Relaxed surfaces of HfPb2O6 (P42/mnm)

Miller indices refer to the conventional cell with roughly a = 4.9 Å, c = 10.0 Å. A slab's termination, or an adsorbate's site, needn't be the most stable one. Unless it was free, the lattice is the bulk crystal's, which may come from another functional.

A (110) slab (6 Hf, 36 O and 12 Pb atoms), relaxed in r2SCAN+rVV10:
54
Lattice="6.9431 0 0 0 10.0369 0 0 0 24.7328" pbc="T T F"
O 0 0 7.491
O 0 3.407 7.627
O 0 6.63 7.627
O 2.212 1.618 8.721
O 4.731 1.618 8.721
O 2.14 5.018 8.671
O 4.803 5.018 8.671
O 2.212 8.419 8.721
O 4.731 8.419 8.721
Pb 0 1.661 8.758
Hf 0 5.018 8.753
Pb 0 8.376 8.758
Pb 3.472 3.342 8.925
Pb 3.472 6.695 8.925
Hf 3.472 0 9.035
O 0 0 10.279
O 0 3.38 10.257
O 0 6.657 10.257
O 3.472 0 10.962
O 3.472 3.415 11.026
O 3.472 6.622 11.026
Hf 0 0 12.366
O 1.376 1.578 12.366
O 5.567 1.578 12.366
Pb 3.472 1.702 12.366
Pb 0 3.367 12.366
O 1.431 5.018 12.366
Hf 3.472 5.018 12.366
O 5.512 5.018 12.366
Pb 0 6.67 12.366
Pb 3.472 8.335 12.366
O 1.376 8.459 12.366
O 5.567 8.459 12.366
O 3.472 3.415 13.707
O 3.472 6.622 13.707
O 3.472 0 13.771
O 0 0 14.454
O 0 3.38 14.476
O 0 6.657 14.476
Hf 3.472 0 15.697
Pb 3.472 3.342 15.808
Pb 3.472 6.695 15.808
O 2.212 1.618 16.012
O 4.731 1.618 16.012
Pb 0 1.661 15.974
Hf 0 5.018 15.98
Pb 0 8.376 15.974
O 2.212 8.419 16.012
O 4.731 8.419 16.012
O 2.14 5.018 16.062
O 4.803 5.018 16.062
O 0 3.407 17.106
O 0 6.63 17.106
O 0 0 17.242

A (100) slab (6 Hf, 36 O and 12 Pb atoms), relaxed in r2SCAN+rVV10:
54
Lattice="4.9095 0 0 0 10.0369 0 0 0 29.2463" pbc="T T F"
O 0.748 5.018 7.337
O 0.692 1.606 7.481
O 0.692 8.431 7.481
Pb 0.082 3.353 8.44
Pb 0.082 6.684 8.44
Hf 0.153 0 8.526
O 3.832 1.624 9.319
O 3.821 5.018 9.336
O 3.832 8.413 9.319
O 1.443 0 9.99
O 1.488 3.419 10.051
O 1.488 6.618 10.051
Hf 2.48 5.018 10.926
Pb 2.514 1.686 10.951
Pb 2.514 8.351 10.951
O 3.505 0 11.903
O 3.473 3.43 11.859
O 3.473 6.607 11.859
O 1.005 1.618 12.459
O 1.066 5.018 12.453
O 1.005 8.419 12.459
Hf 0.052 0 13.388
Pb 0.052 3.36 13.399
Pb 0.052 6.677 13.399
O 4.018 1.62 14.313
O 4.018 8.417 14.313
O 3.974 5.018 14.394
O 1.519 0 14.852
O 1.563 3.399 14.933
O 1.563 6.638 14.933
Pb 2.507 1.658 15.848
Pb 2.507 8.379 15.848
Hf 2.506 5.018 15.858
O 3.521 0 16.793
O 3.46 3.4 16.787
O 3.46 6.637 16.787
O 1.051 5.018 17.343
O 1.018 1.588 17.387
O 1.018 8.449 17.387
Hf 0.025 0 18.32
Pb 0.059 3.332 18.295
Pb 0.059 6.705 18.295
O 3.942 1.6 19.196
O 3.942 8.437 19.196
O 3.898 5.018 19.257
O 1.366 0 19.91
O 1.377 3.395 19.927
O 1.377 6.642 19.927
Hf 2.608 5.018 20.721
Pb 2.536 1.665 20.806
Pb 2.536 8.372 20.806
O 3.146 3.412 21.765
O 3.146 6.624 21.765
O 3.202 0 21.909

A (211) slab (10 Hf, 60 O and 20 Pb atoms), relaxed in r2SCAN+rVV10:
90
Lattice="10.9779 0 0 -4.3912 10.2743 0 0 0 26.7277" pbc="T T F"
O 5.722 7.506 7.521
O 3.593 5.708 8.134
O 1.291 2.516 8.198
O 6.088 4.193 8.286
Pb 2.563 4.07 8.593
Pb 5.55 9.184 8.604
O -3.285 9.522 8.821
Hf 5.511 5.958 8.912
O 3.75 2.278 8.994
O 9.598 0.777 9.189
Hf 2.121 1.007 9.271
O 6.832 0.998 9.529
O 7.627 6.249 9.561
O -0.858 9.727 9.64
O 1.616 7.962 9.692
Pb 5.688 2.788 9.784
Pb -2.125 8.001 9.886
O 5.147 7.745 10.116
O -0.707 6.387 10.155
O 1.629 4.697 10.395
Pb 1.198 9.822 10.542
O 7.669 3.137 10.587
O 4.939 4.732 10.6
Pb -2.022 4.771 10.571
Hf 8.621 1.305 10.927
O 1.576 1.416 11.071
O -0.866 3.007 11.084
Hf 1.256 6.645 11.104
O 4.955 1.441 11.426
O 3.194 9.88 11.494
O -2.875 8.374 11.814
O 5.701 10.224 11.885
O 3.065 6.715 11.988
Pb 1.007 3.345 12.09
O 0.517 8.387 12.089
Pb 4.53 8.355 12.062
O 8.287 5.237 12.51
Pb 4.378 5.118 12.626
O 0.388 5.331 12.611
O 3.077 3.365 12.681
O 5.783 6.75 12.693
Pb 1.026 0.085 12.779
O 8.186 1.787 13.023
O 5.715 3.507 13.346
O 3.067 0.246 13.382
Hf 4.391 1.877 13.364
Hf 7.685 7.014 13.364
O 0.597 1.967 13.705
Pb 7.756 3.669 13.948
O 5.705 0.389 14.047
O -1.392 7.278 14.035
O 4.003 8.696 14.116
Pb 0.013 8.91 14.101
O 7.083 8.791 14.218
Pb 7.775 0.409 14.637
O 3.875 5.641 14.639
Pb -0.139 5.673 14.666
O 1.326 7.313 14.74
O -1.31 3.804 14.842
O 7.266 5.654 14.914
O 1.197 4.148 15.234
O 3.827 2.313 15.302
O 9.648 0.746 15.644
Hf 3.135 7.383 15.624
O 7.206 2.338 15.657
Hf 0.161 2.448 15.8
O 1.113 0.616 16.141
O -0.548 9.295 16.128
Pb 3.194 4.206 16.186
Pb 6.413 9.257 16.156
O 2.762 9.331 16.333
O -0.756 6.282 16.612
O 5.098 7.641 16.573
Pb 6.516 6.027 16.841
Pb 3.094 0.965 16.944
O 2.775 6.065 17.036
O 5.249 4.301 17.088
O 1.95 2.756 17.199
O -3.235 7.778 17.166
Hf 6.661 2.747 17.457
O -0.816 2.977 17.539
O 5.032 1.476 17.733
Hf -1.12 8.07 17.816
O 7.676 4.505 17.907
Pb -1.159 4.844 18.124
Pb 1.828 9.958 18.135
O -1.697 9.835 18.442
O 7.492 1.237 18.529
O 0.798 8.32 18.593
O -1.331 6.522 19.207

A (201) slab (10 Hf, 60 O and 20 Pb atoms), relaxed in r2SCAN+rVV10:
90
Lattice="4.9095 0 0 0 20.6655 0 0 0 28.3193" pbc="T T F"
O 0.638 7.218 7.539
O 3.737 3.786 8.264
Pb 4.755 5.494 8.27
O 0.699 10.394 8.266
O 1.785 1.632 8.642
O 0.692 13.678 8.869
Hf 0.146 8.64 8.952
O 3.713 7.026 9.371
O 3.687 18.918 9.377
Pb 2.642 20.604 9.364
O 1.451 4.958 9.555
Pb 0.064 11.841 9.64
Hf 2.481 3.153 9.833
O 0.799 16.879 9.783
O 3.816 9.977 10.071
Pb 0.058 15.025 10.349
O 1.392 8.255 10.387
O 3.624 1.505 10.478
O 1.053 20.09 10.663
Pb 2.48 6.379 10.926
O 3.801 13.217 10.882
Hf 0.017 18.273 10.946
O 3.539 4.487 11.151
O 1.478 11.52 11.208
O 1.141 2.786 11.397
O 3.849 16.5 11.553
Pb 2.5 9.651 11.705
Pb 0.084 0.917 11.943
O 1.465 14.587 11.894
O 3.48 7.788 12.217
O 0.969 6.075 12.33
O 3.903 19.695 12.261
Hf 2.469 12.87 12.464
O 1.399 17.96 12.512
Pb 0.055 4.135 12.731
O 3.471 11.108 12.987
Pb 2.438 16.126 13.097
O 0.991 9.223 13.157
O 3.983 2.31 13.296
O 1.54 0.603 13.427
Hf 0.041 7.426 13.642
O 3.453 14.238 13.663
Pb 2.487 19.334 13.81
O 1.037 12.52 13.925
O 4.001 5.607 14.073
O 1.546 3.768 14.247
O 3.492 17.521 14.394
Pb 0.032 10.708 14.51
Hf 2.496 1.95 14.677
O 0.998 15.803 14.656
O 3.994 8.772 14.892
O 1.529 7.066 15.023
O 3.446 0.153 15.162
Pb 4.893 13.915 15.223
O 1.016 18.933 15.333
Pb 2.51 5.241 15.588
O 3.854 12.082 15.808
Hf 0.014 17.171 15.856
O 3.424 3.301 15.989
O 1.026 1.588 16.102
O 1.448 10.346 16.059
Pb 2.539 8.458 16.376
O 3.919 15.455 16.425
Pb 0.045 20.39 16.615
O 1.394 13.542 16.767
O 3.595 6.59 16.923
O 3.933 18.521 17.111
O 1.084 4.888 17.168
Pb 0.026 2.997 17.393
Hf 2.472 11.769 17.373
O 1.346 16.825 17.437
O 3.508 9.952 17.657
O 1.17 7.871 17.841
O 3.847 1.12 17.933
Pb 2.513 15.016 17.971
O 1.361 20.064 18.248
Hf 0.027 6.223 18.487
O 3.253 13.162 18.537
Pb 2.518 18.2 18.68
O 3.906 4.418 18.765
O 1.258 2.35 18.948
O 1.232 11.124 18.942
Pb 0.187 9.437 18.955
Hf 2.601 0.735 19.368
O 3.146 16.364 19.451
O 4.24 7.744 19.678
Pb 2.3 3.881 20.049
O 1.282 5.59 20.055
O 3.154 19.647 20.053
O 3.093 2.157 20.78

A (001) slab (4 Hf, 24 O and 8 Pb atoms), relaxed in r2SCAN+rVV10:
36
Lattice="4.9095 0 0 0 4.9095 0 0 0 33.3816" pbc="T T F"
O 1.426 1.426 7.527
O 3.484 3.484 7.527
Pb 0 0 7.687
Hf 2.455 2.455 9.043
O 3.899 1.011 9.24
O 1.011 3.899 9.24
O 1.526 1.526 10.737
O 3.384 3.384 10.737
Pb 0 0 10.894
Pb 2.455 2.455 12.474
O 3.97 0.94 12.592
O 0.94 3.97 12.592
Hf 0 0 14.212
O 1.47 1.47 14.161
O 3.44 3.44 14.161
O 3.972 0.937 15.814
Pb 2.455 2.455 15.819
O 0.937 3.972 15.814
Pb 0 0 17.563
O 1.517 1.517 17.568
O 3.392 3.392 17.568
O 3.924 0.985 19.221
Hf 2.455 2.455 19.169
O 0.985 3.924 19.221
O 1.515 1.515 20.79
O 3.394 3.394 20.79
Pb 0 0 20.908
Pb 2.455 2.455 22.488
O 3.98 0.929 22.645
O 0.929 3.98 22.645
O 1.444 1.444 24.141
O 3.465 3.465 24.141
Hf 0 0 24.339
Pb 2.455 2.455 25.694
O 3.881 1.029 25.854
O 1.029 3.881 25.854

A (110) slab (10 Hf, 60 O and 20 Pb atoms), relaxed in r2SCAN+rVV10 with the first 24 atoms held:
90
Lattice="6.9431 0 0 0 10.0369 0 0 0 31.6758" pbc="T T F"
O 3.472 3.402 13.692
O 3.472 6.635 13.692
O 3.472 0 13.761
O 0 0 14.443
O 0 3.402 14.512
O 0 6.635 14.512
Hf 3.472 0 15.838
O 2.146 1.616 15.838
O 4.797 1.616 15.838
Pb 0 1.663 15.838
Pb 3.472 3.355 15.838
Hf 0 5.018 15.838
O 2.077 5.018 15.838
O 4.866 5.018 15.838
Pb 3.472 6.682 15.838
Pb 0 8.374 15.838
O 2.146 8.421 15.838
O 4.797 8.421 15.838
O 0 0 17.233
O 0 3.402 17.164
O 0 6.635 17.164
O 3.472 0 17.915
O 3.472 3.402 17.984
O 3.472 6.635 17.984
O 0 0 7.463
O 0 3.407 7.579
O 0 6.63 7.579
O 2.21 1.617 8.729
O 4.733 1.617 8.729
Pb 0 1.667 8.717
Hf 0 5.018 8.704
O 2.141 5.018 8.686
O 4.802 5.018 8.686
Pb 0 8.37 8.717
O 2.21 8.42 8.729
O 4.733 8.42 8.729
Pb 3.472 3.341 8.961
Pb 3.472 6.696 8.961
Hf 3.472 0 9.054
O 0 3.389 10.211
O 0 6.647 10.211
O 0 0 10.254
O 3.472 0 10.978
O 3.472 3.404 11.057
O 3.472 6.633 11.057
Hf 0 0 12.309
Pb 0 3.36 12.322
Pb 0 6.677 12.322
O 1.349 1.599 12.367
O 5.594 1.599 12.367
Pb 3.472 1.678 12.429
O 1.411 5.018 12.393
Hf 3.472 5.018 12.399
O 5.532 5.018 12.393
O 1.349 8.438 12.367
Pb 3.472 8.359 12.429
O 5.594 8.438 12.367
Pb 3.472 1.678 19.247
Pb 3.472 8.359 19.247
O 1.349 1.599 19.309
O 5.594 1.599 19.309
O 1.411 5.018 19.283
Hf 3.472 5.018 19.277
O 5.532 5.018 19.283
O 1.349 8.438 19.309
O 5.594 8.438 19.309
Hf 0 0 19.366
Pb 0 3.36 19.354
Pb 0 6.677 19.354
O 3.472 3.404 20.618
O 3.472 6.633 20.618
O 3.472 0 20.698
O 0 0 21.421
O 0 3.389 21.464
O 0 6.647 21.464
Hf 3.472 0 22.622
Pb 3.472 3.341 22.715
Pb 3.472 6.696 22.715
O 2.21 1.617 22.947
O 4.733 1.617 22.947
O 2.21 8.42 22.947
O 4.733 8.42 22.947
Pb 0 1.667 22.959
Hf 0 5.018 22.972
O 2.141 5.018 22.99
O 4.802 5.018 22.99
Pb 0 8.37 22.959
O 0 3.407 24.097
O 0 6.63 24.097
O 0 0 24.213
